Relaxed structures from a DFT study of an O vacancy holding one H in amorphous In-Ga-Zn oxide (In:Ga:Zn = 1:4:1)

They can include metastable forms and reference structures, such as a clean host or a free molecule. Learned potentials proposed many of the starting structures, and made any amorphous part.

A periodic cell (Ga48HIn12O101Zn12, charge +1), relaxed in r2SCAN:
174
Lattice="13.0809 0 0 0 13.0809 0 0 0 13.0809" pbc="T T T"
Zn 3.633 0.426 0.014
O 4.419 8.383 0.045
Ga 1.268 10.913 0.18
O 1.925 12.634 0.231
O 9.12 1.829 0.637
O 9.323 8.463 0.61
O 1.461 7.136 0.766
O 3.542 3.637 0.943
O 0.074 1.806 1.133
Ga 5.071 4.658 1.082
O 4.558 11.258 1.186
O 7.909 12.734 1.202
In 6.914 1.789 1.414
O 11.881 8.399 1.392
Zn 6.458 11.46 1.422
Ga 11.269 11.992 1.539
O 9.235 5.199 1.596
O 12.5 5.723 1.571
Ga 1.115 0.34 1.717
O 6.563 3.908 1.72
Ga 4.948 7.94 1.71
O 1.851 9.953 1.69
O 13.059 11.752 1.664
O 6.758 8.219 1.82
O 2.946 1.11 2.147
O 4.556 6.156 2.079
Ga 0.318 7.37 2.209
Ga 10.252 8.908 2.161
Ga 9.866 1.862 2.336
Ga 10.944 5.024 2.251
O 10.312 10.698 2.442
Ga 2.838 2.939 2.462
O 11.15 3.169 2.527
Ga 3.459 10.521 2.452
O 10.566 0.233 2.591
O 5.728 0.731 2.791
Zn 8.909 12.043 2.821
O 1.219 3.64 2.896
Ga 12.842 2.537 3.026
Zn 7.924 4.27 3.006
O 8.259 2.253 3.116
O 4.239 8.946 3.111
Zn 0.445 10.283 3.061
O 7.239 10.717 3.293
O 0.45 0.851 3.44
Ga 7.438 8.863 3.367
Ga 4.09 0.248 3.531
O 9.17 8.242 3.497
Ga 3.541 5.766 3.584
O 1.811 6.421 3.551
O 0.152 8.422 3.719
O 3.22 11.753 3.741
O 3.765 3.891 3.81
O 10.885 5.666 3.985
Zn 6.974 1.176 4.313
Zn 1.06 4.722 4.504
Zn 9.258 6.634 4.572
O 8.463 12.739 4.613
O 13.072 11.206 4.702
O 8.364 4.873 4.786
O 12.622 3.436 4.89
O 6.256 2.89 5.03
O 4.406 6.496 5.03
O 6.617 8.494 4.991
Ga 7.148 11.451 5.014
Ga 0.016 13.021 4.957
O 3.804 1.227 5.113
Ga 1.105 7.595 5.101
In 4.473 8.614 5.178
O 5.78 12.608 5.213
Ga 4.436 2.923 5.403
Ga 11.231 4.592 5.427
O 11.482 0.699 5.479
Ga 9.68 0.592 5.745
H 8.863 1.905 5.749
O 2.494 8.624 5.795
Ga 7.316 3.996 6.011
O 0.992 5.954 5.967
O 9.023 7.506 6.307
Ga 0.163 10.356 6.308
O 0.958 0.704 6.379
O 7.781 10.528 6.487
Ga 4.854 0.304 6.588
O 3.536 4.111 6.566
Ga 7.61 8.662 6.563
O 10.652 3.364 6.697
Ga 4.477 5.703 6.676
O 11.54 5.944 6.704
O 0.113 8.565 6.738
In 12.548 2.227 6.761
O 6.267 5.255 6.888
O 4.803 9.725 6.96
O 1.583 11.182 7.115
O 5.051 1.996 7.333
O 9.623 12.691 7.361
Ga 3.325 10.67 7.475
O 11.883 10.791 7.503
Ga 0.162 5.585 7.631
Ga 10.197 6.828 7.563
O 3.682 12.473 7.635
O 7.871 3.111 7.656
O 0.586 3.765 7.749
Zn 1.961 8.233 7.69
Ga 1.819 12.954 7.84
Ga 8.108 11.777 7.876
O 6.797 13.048 7.861
O 4.102 6.852 8.029
In 2.582 3.288 8.239
Ga 9.596 3.687 8.152
O 6.938 8.069 8.18
Ga 11.246 12.319 8.182
O 12.002 0.922 8.29
Ga 6.628 1.775 8.282
O 9.21 5.508 8.439
Zn 12.094 9.084 8.435
In 7.19 6.042 8.557
O 1.559 6.568 8.617
O 10.38 8.237 8.71
O 2.056 1.436 8.881
In 5.014 8.725 8.938
O 2.868 9.551 8.942
O 12.273 6.039 9.267
O 8.559 10.669 9.268
O 10.53 3.335 9.683
Ga 3.228 6.263 9.679
O 0.355 8.92 9.806
O 1.558 12.173 9.768
O 3.246 4.396 9.873
Ga 9.359 9.09 9.954
O 11.134 12.255 10.028
O 6.375 1.938 10.066
In 11.365 1.361 10.174
O 6.602 5.163 10.242
Ga 0.502 7.088 10.208
O 5.355 10.237 10.307
Ga 1.512 10.345 10.324
O 4.67 7.276 10.487
Ga 1.716 0.784 10.611
In 11.121 5.106 10.711
In 7.241 10.717 10.928
O 7.982 8.691 11.085
O 0.084 1.524 11.214
O 2.094 6.735 11.151
O 10.72 9.518 11.167
Zn 6.63 3.468 11.292
Ga 6.114 0.642 11.379
O 9.722 1.272 11.37
Ga 5.815 6.289 11.473
Ga 11.44 11.199 11.46
O 7.66 12.67 11.458
O 2.874 1.691 11.722
O 9.891 6.336 11.839
O 12.535 6.623 11.796
In 3.134 3.733 11.909
O 2.477 9.994 11.929
O 0.08 10.789 11.857
O 4.8 12.57 11.878
O 8.365 4.032 12.057
Ga 9.698 2.843 12.285
O 11.4 3.612 12.325
O 4.952 4.867 12.31
In 4.565 10.42 12.284
O 1.088 4.156 12.436
Zn 2.64 7.992 12.54
In 11.045 7.965 12.548
O 6.067 2 12.637
Ga 13.032 2.696 12.641
Ga 8.987 0.063 12.7
O 7.079 6.686 12.778
O 6.757 10.183 12.945
O 10.553 12.064 12.891
Ga 8.608 5.615 12.964
Ga 0.52 5.77 13.077
Ga 7.593 8.515 13.066

A periodic cell (Ga48HIn12O101Zn12, charge +1), relaxed in HSE06:
174
Lattice="13.0809 0 0 0 13.0809 0 0 0 13.0809" pbc="T T T"
Ga 0.497 5.77 0.011
O 4.404 8.354 0.051
Ga 1.291 10.948 0.185
O 1.97 12.655 0.278
O 9.119 1.818 0.638
O 9.319 8.454 0.611
O 1.436 7.131 0.784
O 3.526 3.609 0.956
O 0.084 1.816 1.122
Ga 5.049 4.633 1.093
O 4.578 11.227 1.145
O 7.911 12.725 1.195
In 6.899 1.766 1.417
O 11.859 8.401 1.384
Zn 6.475 11.43 1.404
Ga 11.293 12.003 1.536
O 9.221 5.193 1.6
O 12.466 5.735 1.578
Ga 1.135 0.373 1.739
O 6.54 3.876 1.712
Ga 4.948 7.916 1.71
O 1.869 9.981 1.687
O 0.001 11.773 1.655
O 6.753 8.207 1.815
O 4.562 6.134 2.097
Ga 0.269 7.387 2.192
Ga 10.237 8.917 2.156
O 2.885 1.137 2.269
Ga 9.857 1.858 2.335
Ga 10.921 5.021 2.267
Ga 3.493 10.522 2.434
O 10.332 10.702 2.421
Ga 2.811 2.957 2.494
O 11.137 3.168 2.525
O 10.568 0.236 2.571
O 5.713 0.746 2.799
Zn 8.925 12.037 2.807
O 1.188 3.662 2.888
Ga 12.827 2.551 3.025
Zn 7.889 4.252 3.011
O 8.251 2.238 3.111
O 4.25 8.937 3.102
Zn 0.47 10.296 3.062
O 7.243 10.708 3.29
O 0.389 0.861 3.436
Ga 7.426 8.856 3.361
Ga 4.074 0.27 3.539
O 9.159 8.248 3.485
Ga 3.559 5.761 3.614
O 1.837 6.41 3.581
O 0.171 8.422 3.706
O 3.301 11.73 3.743
O 3.73 3.889 3.853
O 10.861 5.658 3.998
Zn 6.959 1.182 4.325
Zn 1.055 4.73 4.509
Zn 9.24 6.642 4.575
O 8.503 12.709 4.601
O 13.074 11.218 4.699
O 8.308 4.904 4.776
O 12.615 3.447 4.899
O 6.244 2.919 5.023
O 6.608 8.496 4.985
Ga 7.179 11.449 5.005
Ga 13.059 13.031 4.951
O 3.825 1.211 5.149
O 4.42 6.494 5.056
Ga 1.127 7.584 5.079
In 4.47 8.611 5.168
O 5.855 12.642 5.242
Ga 4.439 2.91 5.442
Ga 11.244 4.613 5.444
O 11.46 0.716 5.481
Ga 9.668 0.567 5.755
H 8.818 1.865 5.802
O 2.502 8.607 5.779
Ga 7.298 4.014 6.015
O 0.957 5.967 5.974
O 9.021 7.534 6.305
Ga 0.196 10.374 6.301
O 0.92 0.703 6.375
O 7.767 10.517 6.49
Ga 4.89 0.301 6.6
O 3.545 4.099 6.61
Ga 7.586 8.656 6.563
O 10.64 3.384 6.691
Ga 4.472 5.7 6.699
O 11.52 5.961 6.726
O 0.132 8.592 6.735
In 12.525 2.234 6.754
O 6.254 5.25 6.923
O 4.796 9.698 6.96
O 1.637 11.2 7.059
O 5.114 1.989 7.319
O 9.638 12.643 7.351
Ga 3.351 10.677 7.489
O 11.946 10.829 7.516
O 7.883 3.125 7.648
Ga 0.137 5.61 7.643
Ga 10.176 6.855 7.566
O 3.712 12.476 7.64
O 0.545 3.784 7.746
Zn 1.975 8.226 7.675
Ga 1.849 12.963 7.792
Ga 8.119 11.756 7.877
O 6.828 13.034 7.9
O 4.057 6.85 8.036
Ga 9.597 3.712 8.148
O 6.911 8.034 8.165
Ga 11.258 12.332 8.189
O 11.947 0.961 8.285
Ga 6.671 1.767 8.276
In 2.518 3.341 8.256
O 9.193 5.529 8.428
Zn 12.119 9.099 8.411
In 7.182 6.027 8.581
O 1.533 6.58 8.628
O 10.401 8.256 8.71
O 2.05 1.457 8.822
In 5.002 8.694 8.929
O 2.865 9.561 8.937
O 12.266 6.041 9.295
O 8.566 10.656 9.272
O 10.511 3.358 9.687
Ga 3.2 6.271 9.696
O 1.564 12.191 9.732
O 0.35 8.942 9.823
O 3.195 4.406 9.896
Ga 9.4 9.11 9.965
O 11.155 12.271 10.031
O 6.435 1.917 10.06
In 11.342 1.381 10.17
Ga 0.487 7.112 10.219
O 6.596 5.145 10.255
O 5.378 10.169 10.31
Ga 1.516 10.365 10.323
Ga 1.681 0.816 10.535
O 4.675 7.244 10.475
In 11.122 5.105 10.724
In 7.246 10.688 10.919
O 8.029 8.691 11.088
O 0.073 1.556 11.18
O 2.077 6.768 11.154
O 10.748 9.53 11.191
Zn 6.654 3.437 11.288
Ga 6.178 0.611 11.353
O 9.725 1.275 11.377
Ga 5.797 6.257 11.483
Ga 11.465 11.216 11.462
O 7.702 12.624 11.458
O 2.86 1.698 11.647
O 12.527 6.633 11.812
O 4.861 12.516 11.786
In 3.113 3.729 11.925
O 9.898 6.319 11.857
O 2.487 10.016 11.927
O 0.115 10.851 11.85
O 8.368 4.024 12.072
Ga 9.696 2.838 12.297
O 11.397 3.603 12.316
O 4.921 4.855 12.326
In 4.584 10.367 12.269
O 1.08 4.163 12.449
O 6.09 1.948 12.627
Ga 13.029 2.697 12.633
Zn 2.609 8.006 12.564
In 11.028 7.959 12.551
Ga 9.004 0.053 12.707
O 7.08 6.677 12.761
Zn 3.632 0.362 12.894
O 6.76 10.152 12.926
O 10.577 12.074 12.892
Ga 8.604 5.606 12.97
Ga 7.599 8.496 13.055

A periodic cell (Ga48In12O102Zn12), relaxed in r2SCAN:
174
Lattice="13.0809 0 0 0 13.0809 0 0 0 13.0809" pbc="T T T"
O 4.45 8.398 0.094
Ga 1.316 10.938 0.177
O 2.07 12.621 0.312
O 9.006 1.899 0.556
O 9.367 8.464 0.613
O 1.481 7.125 0.753
O 3.418 3.735 1.026
O 0.142 1.826 1.104
Ga 4.959 4.732 1.063
O 4.651 11.286 1.188
O 7.942 12.794 1.246
O 9.3 5.149 1.271
In 6.822 1.77 1.437
O 6.51 3.883 1.384
O 11.921 8.451 1.367
Zn 6.54 11.481 1.378
O 12.505 5.747 1.53
Ga 11.313 12.094 1.533
O 0.012 11.785 1.633
Ga 1.224 0.373 1.728
O 1.907 9.965 1.679
Ga 4.999 7.986 1.769
O 6.804 8.368 1.858
Ga 10.93 5.044 2.132
Ga 10.307 9.021 2.124
Ga 9.802 1.965 2.244
O 4.612 6.205 2.167
Ga 0.335 7.366 2.179
O 2.966 1.188 2.279
O 11.167 3.188 2.36
Ga 3.5 10.591 2.438
O 10.37 10.807 2.445
O 10.513 0.341 2.555
Ga 2.829 2.996 2.578
Zn 7.856 4.531 2.552
Zn 8.959 12.152 2.895
O 5.831 0.84 3.031
Ga 12.786 2.479 2.964
Zn 0.483 10.258 3.009
O 8.279 2.522 3.068
O 1.162 3.577 3.089
O 4.285 9.031 3.143
O 0.413 0.814 3.398
Ga 7.497 9.036 3.403
O 7.434 10.927 3.417
O 9.248 8.47 3.522
Ga 4.138 0.298 3.581
O 1.819 6.393 3.576
Ga 3.56 5.782 3.655
O 0.159 8.396 3.695
O 3.167 11.848 3.68
O 3.816 3.922 3.887
O 10.658 5.59 3.876
O 7.649 5.645 4.044
Zn 7.117 1.499 4.364
Zn 9.184 6.774 4.422
Zn 0.864 4.7 4.571
O 0.145 11.127 4.686
O 8.457 0.083 4.918
O 12.296 3.38 4.928
Ga 0.216 12.938 4.933
O 6.659 8.644 5.007
O 3.864 1.295 5.148
O 6.374 3.104 5.137
O 4.417 6.551 5.087
Ga 1.134 7.573 5.073
Ga 7.22 11.647 5.149
In 4.503 8.677 5.206
Ga 10.832 4.471 5.348
O 5.604 12.356 5.309
O 11.631 0.419 5.478
Ga 4.563 2.958 5.509
Ga 7.377 4.599 5.504
O 2.496 8.621 5.788
Ga 9.919 0.628 6.001
O 0.925 5.943 5.964
O 9.107 4.358 6.138
O 1.12 0.744 6.294
O 9.015 7.41 6.301
Ga 0.185 10.275 6.3
O 7.968 10.584 6.487
Ga 4.753 0.267 6.567
Ga 7.703 8.714 6.552
In 12.553 2.099 6.73
O 3.656 4.125 6.673
O 11.432 5.596 6.734
Ga 4.553 5.743 6.724
O 0.122 8.481 6.717
O 10.354 2.274 6.791
O 6.376 5.386 6.856
O 4.765 9.74 7.006
O 1.523 11.177 7.167
O 5.146 1.9 7.326
O 11.843 10.656 7.447
Ga 3.284 10.685 7.539
O 9.753 12.683 7.534
Ga 0.116 5.511 7.603
Ga 10.193 6.682 7.557
O 0.575 3.696 7.665
Zn 2.006 8.165 7.681
O 3.614 12.483 7.68
Ga 9.47 3.509 7.925
Ga 1.733 12.974 7.884
O 4.086 6.884 8.046
Ga 8.245 11.734 7.964
O 6.88 12.914 7.998
O 6.993 8.135 8.159
Ga 11.411 12.194 8.233
O 12.397 0.682 8.317
In 2.558 3.301 8.259
Ga 6.587 1.588 8.431
Zn 12.086 8.967 8.402
O 7.814 2.98 8.511
In 7.336 6.118 8.525
O 1.559 6.505 8.612
O 9.31 5.446 8.664
O 10.345 8.169 8.657
O 2.09 1.443 8.909
In 5.03 8.704 8.924
O 2.842 9.529 8.965
O 12.247 6.089 9.18
O 8.662 10.624 9.341
O 10.73 3.281 9.358
Ga 3.211 6.259 9.706
O 0.333 8.909 9.799
O 1.549 12.159 9.79
O 3.235 4.396 9.88
In 11.407 1.36 10.042
Ga 9.406 9.008 9.985
O 11.157 12.237 10.049
O 6.123 1.865 10.213
O 6.553 5.294 10.175
Ga 0.482 7.076 10.185
O 5.424 10.15 10.31
Ga 1.512 10.321 10.326
Zn 7.18 3.479 10.395
In 10.933 5.077 10.445
O 4.61 7.321 10.51
Ga 1.724 0.769 10.625
In 7.277 10.71 10.917
O 8.01 8.667 11.109
O 0.065 1.486 11.202
O 2.056 6.73 11.16
O 10.761 9.506 11.175
O 9.78 1.265 11.321
Ga 5.945 0.539 11.456
Ga 5.745 6.301 11.485
Ga 11.457 11.198 11.489
O 7.592 12.691 11.515
O 9.876 6.424 11.634
O 4.598 12.409 11.612
O 8.499 4.039 11.718
O 2.815 1.7 11.76
O 12.52 6.621 11.752
In 3.123 3.722 11.925
O 2.478 9.959 11.932
O 0.105 10.815 11.876
Ga 9.755 2.836 12.233
O 11.413 3.631 12.205
In 4.574 10.395 12.261
O 1.079 4.159 12.403
O 4.694 5.088 12.356
In 11.078 7.938 12.536
Zn 2.687 7.968 12.535
Ga 13.031 2.701 12.586
Ga 8.979 0.092 12.671
Ga 8.602 5.624 12.686
O 7.069 6.683 12.765
O 6.818 10.202 12.935
O 10.549 12.099 12.897
O 5.507 1.432 13.017
Ga 0.536 5.791 12.999
Zn 3.756 0.453 13.075
Ga 7.629 8.52 13.072

A periodic cell (Ga48In12O102Zn12), relaxed in HSE06:
174
Lattice="13.0809 0 0 0 13.0809 0 0 0 13.0809" pbc="T T T"
O 4.433 8.389 0.103
Ga 1.329 10.963 0.173
O 2.087 12.638 0.327
O 9.014 1.886 0.549
O 9.358 8.451 0.611
O 1.461 7.123 0.772
O 3.404 3.721 1.032
O 0.143 1.834 1.086
Ga 4.94 4.717 1.072
O 4.662 11.251 1.165
O 7.941 12.789 1.236
O 9.29 5.141 1.282
Zn 6.545 11.473 1.343
In 6.809 1.76 1.439
O 6.483 3.861 1.4
O 11.893 8.446 1.362
O 12.48 5.752 1.531
Ga 11.322 12.096 1.527
O 0.019 11.799 1.622
Ga 1.231 0.388 1.729
O 1.914 9.99 1.672
Ga 4.993 7.974 1.77
O 6.795 8.364 1.854
Ga 10.915 5.039 2.146
Ga 10.287 9.023 2.117
Ga 9.796 1.956 2.237
O 4.608 6.192 2.174
Ga 0.283 7.384 2.158
O 2.936 1.203 2.325
O 11.156 3.185 2.377
Ga 3.519 10.585 2.427
O 10.377 10.804 2.424
O 10.508 0.335 2.539
Ga 2.814 3.007 2.597
Zn 7.839 4.513 2.555
Ga 12.786 2.48 2.928
Zn 8.961 12.14 2.878
O 5.819 0.844 3.028
O 8.269 2.502 3.047
Zn 0.505 10.273 3.014
O 1.145 3.578 3.097
O 4.287 9.021 3.143
O 0.385 0.819 3.383
Ga 7.484 9.035 3.399
O 7.449 10.919 3.421
O 9.233 8.471 3.509
Ga 4.129 0.31 3.582
O 1.837 6.364 3.61
Ga 3.575 5.77 3.677
O 0.185 8.395 3.682
O 3.205 11.838 3.67
O 3.806 3.914 3.908
O 10.659 5.604 3.882
O 7.661 5.627 4.054
Zn 7.109 1.494 4.359
Zn 9.176 6.783 4.423
Zn 0.846 4.705 4.584
O 0.14 11.147 4.683
O 8.458 0.085 4.926
Ga 0.186 12.957 4.925
O 12.283 3.41 4.967
O 6.649 8.646 5.002
O 6.38 3.109 5.134
O 4.431 6.542 5.106
Ga 1.155 7.561 5.056
Ga 7.242 11.642 5.147
O 3.881 1.284 5.164
In 4.5 8.663 5.201
O 5.635 12.35 5.32
Ga 10.839 4.513 5.367
O 11.615 0.456 5.462
Ga 4.578 2.943 5.535
Ga 7.384 4.595 5.516
O 2.506 8.603 5.779
Ga 9.912 0.628 6.011
O 0.899 5.96 5.979
O 9.117 4.363 6.15
O 1.086 0.743 6.297
O 9.008 7.433 6.3
Ga 0.217 10.298 6.293
O 7.963 10.572 6.49
Ga 4.787 0.259 6.566
Ga 7.679 8.709 6.552
In 12.531 2.112 6.73
O 3.674 4.105 6.704
Ga 4.558 5.73 6.738
O 0.139 8.512 6.712
O 10.33 2.261 6.816
O 11.42 5.638 6.755
O 6.38 5.375 6.867
O 4.763 9.708 7.008
O 1.581 11.192 7.118
O 5.203 1.884 7.304
Ga 3.315 10.688 7.547
O 11.905 10.696 7.462
O 9.767 12.643 7.513
Ga 0.102 5.531 7.617
Ga 10.166 6.707 7.562
O 0.552 3.713 7.671
Zn 1.999 8.174 7.673
O 3.651 12.483 7.685
Ga 1.78 12.978 7.848
Ga 9.463 3.512 7.929
Ga 8.257 11.718 7.963
O 6.91 12.905 8.022
O 4.082 6.863 8.06
O 6.972 8.111 8.151
Ga 11.421 12.216 8.242
O 12.351 0.727 8.321
In 2.515 3.337 8.268
Ga 6.611 1.575 8.438
Zn 12.106 8.985 8.38
O 7.818 2.98 8.519
In 7.32 6.109 8.534
O 1.549 6.525 8.622
O 9.292 5.47 8.664
O 10.367 8.183 8.663
O 2.098 1.458 8.868
In 5.019 8.679 8.924
O 2.842 9.539 8.96
O 12.259 6.077 9.215
O 8.662 10.616 9.345
O 10.704 3.298 9.373
Ga 3.192 6.263 9.716
O 0.336 8.926 9.802
O 1.555 12.175 9.759
O 3.193 4.401 9.894
In 11.391 1.379 10.044
Ga 9.436 9.027 9.99
O 11.168 12.249 10.053
O 6.149 1.839 10.216
O 6.545 5.284 10.175
Ga 0.477 7.097 10.197
O 5.435 10.103 10.316
Ga 1.516 10.339 10.322
Zn 7.178 3.473 10.397
In 10.926 5.08 10.441
O 4.608 7.298 10.509
Ga 1.708 0.795 10.575
In 7.276 10.684 10.91
O 8.047 8.668 11.109
O 0.063 1.516 11.173
O 2.046 6.746 11.168
O 10.776 9.516 11.196
O 9.777 1.265 11.317
Ga 5.979 0.51 11.449
Ga 5.732 6.274 11.487
Ga 11.473 11.211 11.489
O 7.612 12.654 11.517
O 4.635 12.377 11.589
O 2.813 1.707 11.714
O 8.482 4.028 11.74
O 9.889 6.396 11.656
O 12.522 6.656 11.771
In 3.102 3.721 11.933
O 2.481 9.975 11.927
O 0.126 10.856 11.865
Ga 9.746 2.832 12.229
O 11.404 3.622 12.194
In 4.578 10.37 12.251
O 1.07 4.17 12.416
O 4.687 5.061 12.362
In 11.059 7.936 12.536
Ga 13.024 2.71 12.572
Zn 2.662 7.98 12.555
Ga 8.988 0.085 12.669
Ga 8.6 5.613 12.695
O 7.07 6.677 12.746
O 6.817 10.178 12.917
O 10.563 12.107 12.894
Zn 3.76 0.437 12.995
O 5.528 1.389 13.009
Ga 0.52 5.8 13.005
Ga 7.628 8.506 13.062

A periodic cell (Ga48In12O102Zn12), relaxed in r2SCAN:
174
Lattice="13.0809 0 0 0 13.0809 0 0 0 13.0809" pbc="T T T"
O 4.477 8.403 0.034
Ga 1.339 10.935 0.142
O 2.046 12.643 0.255
O 8.987 1.92 0.559
O 9.388 8.48 0.595
O 1.496 7.133 0.727
O 3.405 3.761 0.912
Ga 4.957 4.749 0.993
O 0.122 1.862 1.078
O 4.655 11.296 1.152
O 9.3 5.17 1.271
Zn 6.541 11.523 1.32
O 7.97 12.792 1.27
In 6.827 1.795 1.448
O 6.499 3.903 1.365
O 11.94 8.478 1.362
O 12.496 5.764 1.512
Ga 11.296 12.089 1.514
O 0 11.793 1.598
Ga 1.152 0.384 1.651
Ga 5.028 8.018 1.713
O 1.937 10.032 1.686
O 6.825 8.412 1.839
Ga 10.928 5.052 2.139
O 4.599 6.239 2.077
Ga 10.315 9.026 2.119
O 2.905 1.212 2.223
Ga 0.358 7.361 2.172
Ga 9.769 1.969 2.26
Ga 2.745 3.038 2.423
O 11.139 3.194 2.359
Ga 3.542 10.619 2.442
O 10.55 0.368 2.522
Zn 7.854 4.527 2.535
O 10.369 10.813 2.458
Zn 8.98 12.179 2.932
O 5.777 0.87 2.985
Ga 12.755 2.486 2.976
O 1.125 3.613 3.033
Zn 0.455 10.253 2.965
O 8.234 2.492 3.094
O 4.298 9.028 3.106
O 0.418 0.822 3.363
Ga 7.507 9.061 3.402
Ga 4.082 0.392 3.493
O 1.784 6.427 3.525
O 9.252 8.463 3.512
O 7.409 10.948 3.469
Ga 3.531 5.86 3.551
O 3.794 3.982 3.691
O 0.146 8.414 3.678
O 3.378 11.833 3.774
O 10.659 5.562 3.898
O 7.649 5.63 4.034
Zn 7.018 1.393 4.435
Zn 9.184 6.761 4.42
Zn 0.848 4.709 4.547
O 0.185 11.138 4.651
O 8.606 0.053 4.835
O 12.321 3.351 4.891
Ga 0.259 12.948 4.905
O 4.426 6.555 4.997
O 6.686 8.637 5.008
O 3.852 1.387 5.096
Ga 1.106 7.602 5.072
Ga 4.493 3.103 5.225
O 6.33 3.087 5.154
In 4.517 8.671 5.167
Ga 7.305 11.693 5.181
Ga 10.831 4.409 5.36
O 11.696 0.402 5.509
Ga 7.37 4.572 5.485
O 6.002 12.88 5.495
O 2.505 8.629 5.764
O 0.919 5.955 5.93
Ga 9.981 0.652 5.968
O 9.088 4.345 6.135
O 1.177 0.734 6.263
O 9.049 7.413 6.303
Ga 0.135 10.288 6.263
O 3.671 4.165 6.515
Ga 7.736 8.731 6.545
O 7.96 10.617 6.534
Ga 4.665 0.428 6.56
In 12.639 2.107 6.736
O 10.417 2.32 6.733
Ga 4.574 5.77 6.65
O 0.11 8.492 6.674
O 6.39 5.416 6.817
O 11.463 5.513 6.752
O 4.778 9.784 6.929
O 1.461 11.151 7.188
O 11.787 10.642 7.41
Ga 3.254 10.671 7.443
Ga 10.234 6.644 7.537
O 3.573 12.469 7.542
O 9.752 12.743 7.527
O 4.948 1.936 7.584
O 0.756 3.65 7.596
Ga 0.2 5.434 7.598
Zn 1.996 8.181 7.657
Ga 9.459 3.48 7.912
Ga 1.698 12.949 7.882
O 4.11 6.908 7.971
Ga 8.259 11.786 8.012
O 7.01 8.159 8.141
In 2.837 3.141 8.156
Ga 11.408 12.197 8.202
O 12.435 0.659 8.299
O 6.889 12.9 8.31
Zn 12.097 8.971 8.389
Ga 6.514 1.587 8.529
O 7.792 2.956 8.493
In 7.361 6.14 8.48
O 9.324 5.425 8.647
O 1.588 6.518 8.569
O 10.392 8.111 8.672
O 2.082 1.411 8.893
In 5.036 8.735 8.871
O 2.871 9.54 8.911
O 12.319 5.989 9.187
O 10.717 3.246 9.343
O 8.723 10.621 9.334
Ga 3.243 6.245 9.626
O 3.305 4.379 9.771
O 0.373 8.886 9.752
O 1.561 12.143 9.786
In 11.416 1.343 10.028
Ga 9.434 8.991 9.97
O 11.172 12.233 10.024
O 6.61 5.34 10.151
Ga 0.512 7.045 10.16
O 6.119 1.941 10.31
O 5.448 10.155 10.277
Ga 1.529 10.309 10.296
Zn 7.212 3.525 10.389
In 10.919 5.061 10.419
O 4.625 7.327 10.439
Ga 1.731 0.765 10.612
In 7.298 10.731 10.874
O 2.099 6.684 11.115
O 8.028 8.68 11.089
O 10.792 9.499 11.147
O 0.069 1.475 11.19
O 9.819 1.257 11.35
Ga 5.77 6.342 11.444
Ga 5.963 0.545 11.475
Ga 11.467 11.195 11.469
O 7.602 12.696 11.539
O 9.909 6.437 11.624
O 4.6 12.421 11.574
O 2.821 1.724 11.725
O 8.541 4.064 11.704
O 12.556 6.662 11.739
In 3.126 3.757 11.818
O 2.491 9.946 11.904
O 0.112 10.792 11.857
Ga 9.767 2.839 12.24
O 11.419 3.647 12.184
In 4.588 10.405 12.217
O 4.721 5.101 12.284
O 1.082 4.175 12.361
Ga 13.034 2.72 12.547
Zn 2.716 7.937 12.483
In 11.11 7.953 12.528
Ga 8.989 0.094 12.685
Ga 8.624 5.652 12.675
O 7.083 6.708 12.748
O 6.828 10.222 12.898
O 10.544 12.073 12.88
Zn 3.744 0.463 13.031
Ga 0.537 5.798 12.983
Ga 7.654 8.547 13.043
O 5.506 1.384 13.057
